Relaxed structures: VNi2Te3

Sheets with different numbers of layers were taken from layered VNi2Te3, stacked as in the bulk. Each sheet stands free in vacuum, and its atoms and in-plane lattice relaxed.

A sheet of VNi2Te3 (P21/m), 1 layer, relaxed in r2SCAN+D3(BJ):
12
Lattice="10.4479 0 0 0 3.6134 0 0 0 16.8346" pbc="T T F"
Te 4.6 0.903 6.535
Te 1.092 2.71 6.566
Te 7.876 2.71 6.752
Ni 3.319 2.71 7.697
V 5.785 2.71 8.325
Ni 7.962 0.903 8.449
Ni 9.847 2.71 8.386
V 1.575 0.903 8.509
Ni 4.042 0.903 9.137
Te 9.933 0.903 10.083
Te 6.269 0.903 10.269
Te 2.761 2.71 10.3

A sheet of VNi2Te3 (P21/m), 1 layer, relaxed in rVV10:
12
Lattice="10.5941 0 0 0 3.6579 0 0 0 16.8346" pbc="T T F"
Te 4.685 0.914 6.488
Te 1.103 2.743 6.528
Te 7.984 2.743 6.702
Ni 3.368 2.743 7.682
V 5.872 2.743 8.322
Ni 8.071 0.914 8.446
Ni 9.987 2.743 8.389
V 1.592 0.914 8.513
Ni 4.096 0.914 9.152
Te 10.074 0.914 10.132
Te 6.361 0.914 10.307
Te 2.779 2.743 10.347

A sheet of VNi2Te3 (P21/m), 2 layers, relaxed in r2SCAN+D3(BJ):
24
Lattice="10.4462 0 0 0 3.6326 0 0 0 23.66" pbc="T T F"
Te 4.596 0.908 6.568
Te 1.082 2.724 6.57
Te 7.85 2.724 6.784
Ni 3.312 2.724 7.709
V 5.771 2.724 8.364
Ni 9.829 2.724 8.39
V 1.561 0.908 8.5
Ni 7.948 0.908 8.472
Ni 4.036 0.908 9.163
Te 9.926 0.908 10.073
Te 6.26 0.908 10.295
Te 2.731 2.724 10.274
Te 1.541 0.908 13.386
Te 8.459 2.724 13.365
Te 4.793 2.724 13.587
Ni 0.237 2.724 14.497
V 2.711 2.724 15.16
Ni 6.771 2.724 15.188
Ni 4.89 0.908 15.27
V 8.947 0.908 15.297
Ni 0.961 0.908 15.951
Te 6.869 0.908 16.876
Te 3.191 0.908 17.09
Te 10.123 2.724 17.092

A sheet of VNi2Te3 (P21/m), 2 layers, relaxed in rVV10:
24
Lattice="10.6011 0 0 0 3.685 0 0 0 23.66" pbc="T T F"
Te 4.707 0.921 6.472
Te 1.115 2.764 6.483
Te 7.984 2.764 6.693
Ni 3.384 2.764 7.641
V 5.88 2.764 8.313
Ni 9.998 2.764 8.345
Ni 8.08 0.921 8.424
V 1.598 0.921 8.452
Ni 4.111 0.921 9.124
Te 10.092 0.921 10.074
Te 6.371 0.921 10.29
Te 2.773 2.764 10.269
Te 1.563 0.921 13.391
Te 8.566 2.764 13.37
Te 4.845 2.764 13.586
Ni 0.225 2.764 14.536
V 2.738 2.764 15.208
Ni 6.857 2.764 15.236
Ni 4.94 0.921 15.315
V 9.058 0.921 15.347
Ni 0.952 0.921 16.019
Te 6.953 0.921 16.967
Te 3.221 0.921 17.177
Te 10.23 2.764 17.188
